Relaxed structures: P4/nmm ZrSiS(001) on Pnma Ni2Si(001)

6 cells of ZrSiS(001) on 4 of Ni2Si(001), with [110] along [100]; the film is strained by −1.6% and −2.0% in the plane and +1.8% along its normal. The learned potential PET-MAD placed the film on the substrate, for up to three pairs of terminations. DFT then relaxed up to 6 Å on each side of the interface, with the rest of the substrate held and the rest of the film rigid, and the same atoms of each slab alone.

The interface (64 Ni, 24 S, 56 Si and 24 Zr atoms), relaxed in r2SCAN+rVV10:
168
Lattice="0 4.9128 0 -14.7919 0 0 0 0 43.2" pbc="T T F"
Ni -13.869 4.707 6.946
Ni -10.171 4.707 6.946
Ni -6.473 4.707 6.946
Ni -2.775 4.707 6.946
Si -12.019 0.964 7.43
Si -8.322 0.964 7.43
Si -4.623 0.964 7.43
Si -0.926 0.964 7.43
Ni -12.021 3.278 7.809
Ni -8.323 3.278 7.809
Ni -4.625 3.278 7.809
Ni -0.927 3.278 7.809
Ni -13.869 1.688 8.603
Ni -10.171 1.688 8.603
Ni -6.473 1.688 8.603
Ni -2.775 1.688 8.603
Si -13.868 3.917 9.029
Si -10.17 3.917 9.029
Si -6.472 3.917 9.029
Si -2.774 3.917 9.029
Ni -12.021 0.258 9.718
Ni -8.323 0.258 9.718
Ni -4.625 0.258 9.718
Ni -0.927 0.258 9.718
Ni -12.019 2.707 10.27
Ni -8.322 2.707 10.27
Ni -4.624 2.707 10.27
Ni -0.926 2.707 10.27
Si -13.868 1.476 10.908
Si -10.17 1.476 10.908
Si -6.472 1.476 10.908
Si -2.774 1.476 10.908
Ni -13.869 4.104 11.302
Ni -10.171 4.104 11.302
Ni -6.473 4.104 11.302
Ni -2.775 4.104 11.302
Ni -12.018 0.84 12.135
Ni -8.32 0.84 12.135
Ni -4.622 0.84 12.135
Ni -0.924 0.84 12.135
Si -12.018 3.483 12.515
Si -8.32 3.483 12.515
Si -4.622 3.483 12.515
Si -0.924 3.483 12.515
Ni -13.867 2.246 13.162
Ni -10.169 2.246 13.162
Ni -6.471 2.246 13.162
Ni -2.773 2.246 13.162
Ni -13.867 4.702 13.769
Ni -10.169 4.702 13.769
Ni -6.471 4.702 13.769
Ni -2.773 4.702 13.769
Si -12.018 1.026 14.416
Si -8.32 1.026 14.416
Si -4.622 1.026 14.416
Si -0.924 1.026 14.416
Ni -12.016 3.299 14.786
Ni -8.324 3.3 14.786
Ni -4.631 3.298 14.776
Ni -0.917 3.299 14.775
Ni -13.862 1.61 15.648
Ni -10.17 1.611 15.646
Ni -6.478 1.61 15.648
Ni -2.774 1.623 15.601
Si -13.86 3.886 16.013
Si -10.17 3.895 16.018
Si -6.481 3.886 16.012
Si -2.774 3.881 16.009
Ni -4.621 0.205 16.631
Ni -0.927 0.205 16.631
Ni -12.024 0.225 16.706
Ni -8.316 0.224 16.707
Ni -12.02 2.67 17.234
Ni -8.322 2.669 17.236
Ni -4.61 2.66 17.206
Ni -0.939 2.66 17.206
Si -2.775 1.362 17.832
Si -10.172 1.436 17.926
Si -13.86 1.466 17.955
Si -6.48 1.466 17.955
Ni -13.895 4.104 18.299
Ni -6.446 4.105 18.298
Ni -2.776 4.088 18.313
Ni -10.172 4.159 18.304
Ni -4.66 0.859 19.116
Ni -0.89 0.861 19.113
Ni -12.037 0.868 19.269
Ni -8.305 0.869 19.27
Si -4.62 3.43 19.441
Si -0.931 3.434 19.441
Si -12.056 3.471 19.397
Si -8.286 3.476 19.395
Ni -2.775 2.235 19.937
Ni -10.168 2.361 20.003
Ni -13.856 2.32 20.23
Ni -6.49 2.32 20.229
S -7.734 0.95 21.624
S -12.633 0.952 21.627
S -2.789 1.022 21.731
S -5.295 3.427 21.819
S -0.279 3.43 21.817
S -10.185 3.39 21.894
Zr -10.184 0.981 22.74
Zr -5.273 0.98 22.735
Zr -0.304 0.981 22.733
Zr -7.721 3.413 22.75
Zr -2.788 3.41 22.734
Zr -12.647 3.414 22.752
Si -13.88 2.194 24.918
Si -11.42 2.192 24.928
Si -8.948 2.192 24.928
Si -6.489 2.194 24.918
Si -4.023 2.195 24.915
Si -1.553 2.195 24.915
Si -13.88 4.655 24.913
Si -11.416 4.657 24.925
Si -8.952 4.657 24.925
Si -6.489 4.654 24.912
Si -4.021 4.65 24.912
Si -1.556 4.651 24.912
Zr -12.649 0.966 27.119
Zr -7.719 0.966 27.119
Zr -2.788 0.966 27.119
Zr -10.184 3.423 27.119
Zr -5.253 3.423 27.119
Zr -0.323 3.423 27.119
S -10.185 0.967 28.037
S -5.254 0.967 28.037
S -0.324 0.967 28.037
S -12.65 3.423 28.037
S -7.72 3.423 28.037
S -2.789 3.423 28.037
S -12.647 0.966 30.071
S -7.716 0.966 30.071
S -2.786 0.966 30.071
S -10.182 3.422 30.071
S -5.251 3.422 30.071
S -0.32 3.422 30.071
Zr -10.181 0.964 30.99
Zr -5.251 0.964 30.99
Zr -0.32 0.964 30.99
Zr -12.647 3.421 30.99
Zr -7.716 3.421 30.99
Zr -2.785 3.421 30.99
Si -13.879 2.195 33.163
Si -11.414 2.193 33.163
Si -8.948 2.195 33.163
Si -6.484 2.193 33.163
Si -4.018 2.195 33.163
Si -1.553 2.193 33.163
Si -13.88 4.65 33.163
Si -8.949 4.65 33.163
Si -4.018 4.65 33.163
Si -11.414 4.651 33.163
Si -6.483 4.651 33.163
Si -1.552 4.651 33.163
Zr -12.646 0.969 35.337
Zr -7.716 0.969 35.337
Zr -2.785 0.969 35.337
Zr -10.181 3.425 35.337
Zr -5.25 3.425 35.337
Zr -0.32 3.425 35.337
S -10.182 0.969 36.325
S -5.252 0.969 36.325
S -0.321 0.969 36.325
S -12.647 3.425 36.325
S -7.717 3.425 36.325
S -2.786 3.425 36.325

The strained slab of P4/nmm ZrSiS(001) alone (24 S, 24 Si and 24 Zr atoms), relaxed in r2SCAN+rVV10:
72
Lattice="0 4.9128 0 -14.7919 0 0 0 0 28" pbc="T T F"
S -12.654 0.976 6.671
S -7.723 0.976 6.671
S -2.793 0.976 6.671
S -10.189 3.432 6.671
S -5.258 3.432 6.671
S -0.327 3.432 6.671
Zr -10.188 0.976 7.69
Zr -5.258 0.976 7.69
Zr -0.327 0.976 7.69
Zr -12.654 3.432 7.69
Zr -7.723 3.432 7.69
Zr -2.792 3.432 7.69
Si -13.886 2.204 9.868
Si -11.421 2.204 9.868
Si -8.956 2.204 9.868
Si -6.49 2.204 9.868
Si -4.025 2.204 9.868
Si -1.56 2.204 9.868
Si -13.886 4.66 9.868
Si -11.421 4.66 9.868
Si -8.956 4.66 9.868
Si -6.49 4.66 9.868
Si -4.025 4.66 9.868
Si -1.56 4.66 9.868
Zr -12.654 0.976 12.069
Zr -7.723 0.976 12.069
Zr -2.792 0.976 12.069
Zr -10.188 3.432 12.069
Zr -5.258 3.432 12.069
Zr -0.327 3.432 12.069
S -10.189 0.976 12.987
S -5.258 0.976 12.987
S -0.328 0.976 12.987
S -12.654 3.433 12.987
S -7.724 3.433 12.987
S -2.793 3.433 12.987
S -12.651 0.975 15.021
S -7.721 0.975 15.021
S -2.79 0.975 15.021
S -10.186 3.431 15.021
S -5.255 3.431 15.021
S -0.325 3.431 15.021
Zr -10.186 0.974 15.94
Zr -5.255 0.974 15.94
Zr -0.324 0.974 15.94
Zr -12.651 3.43 15.94
Zr -7.72 3.43 15.94
Zr -2.79 3.43 15.94
Si -13.883 2.204 18.114
Si -11.418 2.203 18.113
Si -8.953 2.204 18.114
Si -6.488 2.203 18.113
Si -4.022 2.204 18.114
Si -1.557 2.203 18.113
Si -13.884 4.659 18.113
Si -11.418 4.661 18.114
Si -8.953 4.659 18.113
Si -6.487 4.661 18.114
Si -4.023 4.659 18.113
Si -1.557 4.661 18.114
Zr -12.651 0.978 20.287
Zr -7.72 0.978 20.287
Zr -2.789 0.978 20.287
Zr -10.185 3.434 20.287
Zr -5.255 3.434 20.287
Zr -0.324 3.434 20.287
S -10.186 0.978 21.275
S -5.256 0.978 21.275
S -0.325 0.978 21.275
S -12.652 3.434 21.275
S -7.721 3.434 21.275
S -2.79 3.434 21.275

The interface (64 Ni, 24 S, 56 Si and 24 Zr atoms), relaxed in r2SCAN+rVV10:
168
Lattice="0 4.9128 0 -14.7919 0 0 0 0 43.2" pbc="T T F"
Ni -13.867 1.605 6.999
Ni -10.169 1.605 6.999
Ni -6.471 1.605 6.999
Ni -2.773 1.605 6.999
Si -13.867 3.96 7.208
Si -10.169 3.96 7.208
Si -6.471 3.96 7.208
Si -2.773 3.96 7.208
Ni -12.019 0.251 7.937
Ni -8.322 0.251 7.937
Ni -4.624 0.251 7.937
Ni -0.926 0.251 7.937
Ni -12.019 2.745 8.301
Ni -8.321 2.745 8.301
Ni -4.623 2.745 8.301
Ni -0.925 2.745 8.301
Si -13.866 1.534 9.167
Si -10.168 1.534 9.167
Si -6.47 1.534 9.167
Si -2.772 1.534 9.167
Ni -13.868 4.099 9.507
Ni -10.17 4.099 9.507
Ni -6.472 4.099 9.507
Ni -2.774 4.099 9.507
Ni -12.017 0.856 10.339
Ni -8.319 0.856 10.339
Ni -4.621 0.856 10.339
Ni -0.923 0.856 10.339
Si -12.017 3.449 10.67
Si -8.319 3.449 10.67
Si -4.621 3.449 10.67
Si -0.923 3.449 10.67
Ni -13.867 2.253 11.392
Ni -10.169 2.253 11.392
Ni -6.471 2.253 11.392
Ni -2.773 2.253 11.392
Ni -13.867 4.702 11.954
Ni -10.169 4.702 11.954
Ni -6.471 4.702 11.954
Ni -2.773 4.702 11.954
Si -12.018 1.026 12.601
Si -8.32 1.026 12.601
Si -4.622 1.026 12.601
Si -0.924 1.026 12.601
Ni -12.018 3.296 12.981
Ni -8.32 3.296 12.981
Ni -4.622 3.296 12.981
Ni -0.924 3.296 12.981
Ni -13.867 1.616 13.818
Ni -10.169 1.616 13.818
Ni -6.471 1.616 13.818
Ni -2.773 1.616 13.818
Si -13.867 3.886 14.198
Si -10.169 3.886 14.198
Si -6.471 3.886 14.198
Si -2.773 3.886 14.198
Ni -12.022 0.199 14.82
Ni -8.317 0.2 14.816
Ni -4.619 0.202 14.812
Ni -0.929 0.2 14.81
Ni -12.027 2.662 15.47
Ni -8.32 2.665 15.469
Ni -4.625 2.664 15.45
Ni -0.923 2.662 15.456
Si -13.87 1.399 16.08
Si -10.175 1.397 16.08
Si -6.472 1.411 16.081
Si -2.776 1.424 16.088
Ni -13.871 4.032 16.507
Ni -10.174 4.043 16.469
Ni -6.479 4.037 16.508
Ni -2.769 4.025 16.5
Ni -4.613 0.789 17.234
Ni -0.943 0.782 17.231
Ni -12.026 0.795 17.263
Ni -8.317 0.798 17.251
Si -4.626 3.424 17.735
Si -0.928 3.429 17.784
Si -12.027 3.478 17.818
Si -8.322 3.473 17.811
Ni -13.87 2.141 18.325
Ni -10.171 2.229 18.276
Ni -6.479 2.13 18.356
Ni -2.776 2.124 18.423
Ni -2.773 4.649 18.941
Ni -10.167 4.775 18.853
Ni -13.829 4.612 18.981
Ni -6.55 4.591 18.993
Si -4.697 0.908 19.476
Si -0.856 0.975 19.462
Si -12.01 1.116 19.505
Si -8.347 1.102 19.486
Ni -4.542 3.187 19.975
Ni -1.072 3.218 20.072
Ni -8.662 3.236 20.167
Ni -11.633 3.25 20.151
S -12.558 4.575 21.704
S -7.621 4.569 21.692
S -2.666 4.585 21.705
S -10.083 2.214 21.754
S -5.157 2.157 21.778
S -0.218 2.164 21.775
Zr -7.639 2.149 22.722
Zr -12.534 2.152 22.718
Zr -2.681 2.156 22.727
Zr -10.085 4.611 22.715
Zr -5.143 4.593 22.702
Zr -0.23 4.598 22.715
Si -13.782 0.917 24.899
Si -11.316 0.926 24.899
Si -8.851 0.925 24.898
Si -6.385 0.913 24.894
Si -3.921 0.912 24.896
Si -1.455 0.915 24.9
Si -13.781 3.373 24.896
Si -11.315 3.383 24.896
Si -8.853 3.382 24.897
Si -6.387 3.373 24.893
Si -3.92 3.373 24.897
Si -1.455 3.374 24.901
Zr -10.084 2.147 27.1
Zr -5.153 2.147 27.1
Zr -0.222 2.147 27.1
Zr -12.549 4.604 27.1
Zr -7.618 4.604 27.1
Zr -2.688 4.604 27.1
S -12.55 2.148 28.018
S -7.619 2.148 28.018
S -2.688 2.148 28.018
S -10.084 4.604 28.018
S -5.154 4.604 28.018
S -0.223 4.604 28.018
S -10.081 2.147 30.052
S -5.15 2.147 30.052
S -0.22 2.147 30.052
S -12.546 4.603 30.052
S -7.616 4.603 30.052
S -2.685 4.603 30.052
Zr -12.546 2.146 30.971
Zr -7.616 2.146 30.971
Zr -2.685 2.146 30.971
Zr -10.081 4.602 30.971
Zr -5.15 4.602 30.971
Zr -0.22 4.602 30.971
Si -13.778 0.919 33.145
Si -11.314 0.918 33.145
Si -8.848 0.919 33.145
Si -6.383 0.918 33.145
Si -3.917 0.919 33.145
Si -1.452 0.918 33.145
Si -13.779 3.374 33.145
Si -11.313 3.376 33.145
Si -8.848 3.374 33.145
Si -6.382 3.376 33.145
Si -3.918 3.374 33.145
Si -1.452 3.376 33.145
Zr -10.08 2.15 35.318
Zr -5.15 2.15 35.318
Zr -0.219 2.15 35.318
Zr -12.546 4.606 35.318
Zr -7.615 4.606 35.318
Zr -2.684 4.606 35.318
S -12.547 2.15 36.307
S -7.616 2.15 36.307
S -2.686 2.15 36.307
S -10.082 4.606 36.307
S -5.151 4.606 36.307
S -0.22 4.606 36.307

The interface (64 Ni, 24 S, 56 Si and 24 Zr atoms), relaxed in r2SCAN+rVV10:
168
Lattice="0 4.9128 0 -14.7919 0 0 0 0 43.2" pbc="T T F"
Ni -12.018 0.114 6.871
Ni -8.32 0.114 6.871
Ni -4.622 0.114 6.871
Ni -0.924 0.114 6.871
Ni -12.019 2.608 7.33
Ni -8.321 2.608 7.33
Ni -4.623 2.608 7.33
Ni -0.925 2.608 7.33
Si -13.868 1.34 7.645
Si -10.17 1.34 7.645
Si -6.472 1.34 7.645
Si -2.774 1.34 7.645
Ni -13.867 4.005 8.19
Ni -10.169 4.005 8.19
Ni -6.471 4.005 8.19
Ni -2.774 4.005 8.19
Ni -12.019 0.775 9.124
Ni -8.321 0.775 9.124
Ni -4.623 0.775 9.124
Ni -0.925 0.775 9.124
Si -12.017 3.423 9.436
Si -8.319 3.423 9.436
Si -4.622 3.423 9.436
Si -0.923 3.423 9.436
Ni -13.867 2.183 10.088
Ni -10.169 2.183 10.088
Ni -6.471 2.183 10.088
Ni -2.773 2.183 10.088
Ni -13.869 4.636 10.676
Ni -10.171 4.636 10.676
Ni -6.473 4.636 10.676
Ni -2.775 4.636 10.676
Si -12.018 0.968 11.354
Si -8.32 0.968 11.354
Si -4.622 0.968 11.354
Si -0.924 0.968 11.354
Ni -12.019 3.257 11.717
Ni -8.321 3.257 11.717
Ni -4.623 3.257 11.717
Ni -0.925 3.257 11.717
Ni -13.867 1.616 12.547
Ni -10.169 1.616 12.547
Ni -6.471 1.616 12.547
Ni -2.773 1.616 12.547
Si -13.867 3.886 12.927
Si -10.169 3.886 12.927
Si -6.471 3.886 12.927
Si -2.773 3.886 12.927
Ni -12.018 0.21 13.574
Ni -8.32 0.21 13.574
Ni -4.622 0.21 13.574
Ni -0.924 0.21 13.574
Ni -12.018 2.667 14.182
Ni -8.32 2.667 14.182
Ni -4.622 2.667 14.182
Ni -0.924 2.667 14.182
Si -13.868 1.429 14.842
Si -10.178 1.434 14.837
Si -6.472 1.421 14.812
Si -2.766 1.434 14.837
Ni -13.868 4.082 15.201
Ni -10.171 4.079 15.196
Ni -6.472 4.072 15.198
Ni -2.772 4.079 15.196
Ni -8.322 0.837 16.037
Ni -4.622 0.837 16.036
Ni -12.016 0.846 16.097
Ni -0.928 0.846 16.098
Si -12.021 3.468 16.394
Si -8.328 3.478 16.428
Si -4.616 3.478 16.428
Si -0.923 3.468 16.394
Ni -6.472 2.254 17.013
Ni -13.868 2.217 17.083
Ni -10.158 2.231 17.085
Ni -2.787 2.231 17.085
Ni -10.158 4.706 17.642
Ni -2.787 4.706 17.641
Ni -13.868 4.674 17.666
Ni -6.472 4.703 17.653
Si -8.324 1.017 18.303
Si -4.621 1.018 18.302
Si -12.002 0.855 18.452
Si -0.943 0.854 18.453
Ni -12.036 3.12 18.637
Ni -0.909 3.119 18.636
Ni -8.389 3.272 18.742
Ni -4.556 3.274 18.743
Ni -6.472 1.558 19.437
Ni -13.869 1.505 19.566
Ni -10.117 1.503 19.644
Ni -2.828 1.503 19.643
Si -6.473 3.835 19.718
Si -13.869 3.888 19.798
Si -10.303 3.941 19.77
Si -2.64 3.94 19.769
S -9.023 1.502 21.732
S -3.931 1.502 21.731
S -13.873 1.52 21.799
S -11.363 4.009 21.854
S -6.477 4.032 21.897
S -1.592 4.008 21.854
Zr -11.397 1.534 22.808
Zr -1.558 1.534 22.808
Zr -6.477 1.552 22.781
Zr -13.873 3.993 22.767
Zr -8.955 3.991 22.832
Zr -4 3.991 22.833
Si -12.644 0.306 24.975
Si -10.177 0.31 24.986
Si -7.709 0.315 24.969
Si -5.246 0.315 24.969
Si -2.779 0.31 24.986
Si -0.311 0.306 24.974
Si -12.643 2.766 24.974
Si -10.178 2.76 24.984
Si -7.711 2.764 24.974
Si -5.244 2.764 24.974
Si -2.777 2.76 24.984
Si -0.312 2.766 24.974
Zr -13.873 1.537 27.177
Zr -8.943 1.537 27.177
Zr -4.012 1.537 27.177
Zr -11.408 3.993 27.177
Zr -6.478 3.993 27.177
Zr -1.547 3.993 27.177
S -11.409 1.537 28.096
S -6.478 1.537 28.096
S -1.548 1.537 28.096
S -13.874 3.994 28.096
S -8.944 3.994 28.096
S -4.013 3.994 28.096
S -13.871 1.536 30.129
S -8.94 1.536 30.129
S -4.01 1.536 30.129
S -11.406 3.993 30.129
S -6.475 3.993 30.129
S -1.544 3.993 30.129
Zr -11.405 1.535 31.049
Zr -6.475 1.535 31.049
Zr -1.544 1.535 31.049
Zr -13.871 3.991 31.049
Zr -8.94 3.991 31.049
Zr -4.01 3.991 31.049
Si -12.638 0.309 33.222
Si -10.173 0.308 33.222
Si -7.707 0.309 33.222
Si -5.242 0.308 33.222
Si -2.776 0.309 33.222
Si -0.312 0.308 33.222
Si -12.638 2.764 33.222
Si -10.172 2.765 33.222
Si -7.708 2.764 33.222
Si -5.242 2.765 33.222
Si -2.777 2.764 33.222
Si -0.311 2.765 33.222
Zr -13.87 1.539 35.395
Zr -8.94 1.539 35.395
Zr -4.009 1.539 35.395
Zr -11.405 3.995 35.395
Zr -6.474 3.995 35.395
Zr -1.544 3.995 35.395
S -11.406 1.539 36.384
S -6.476 1.539 36.384
S -1.545 1.539 36.384
S -13.871 3.996 36.384
S -8.941 3.996 36.384
S -4.01 3.996 36.384
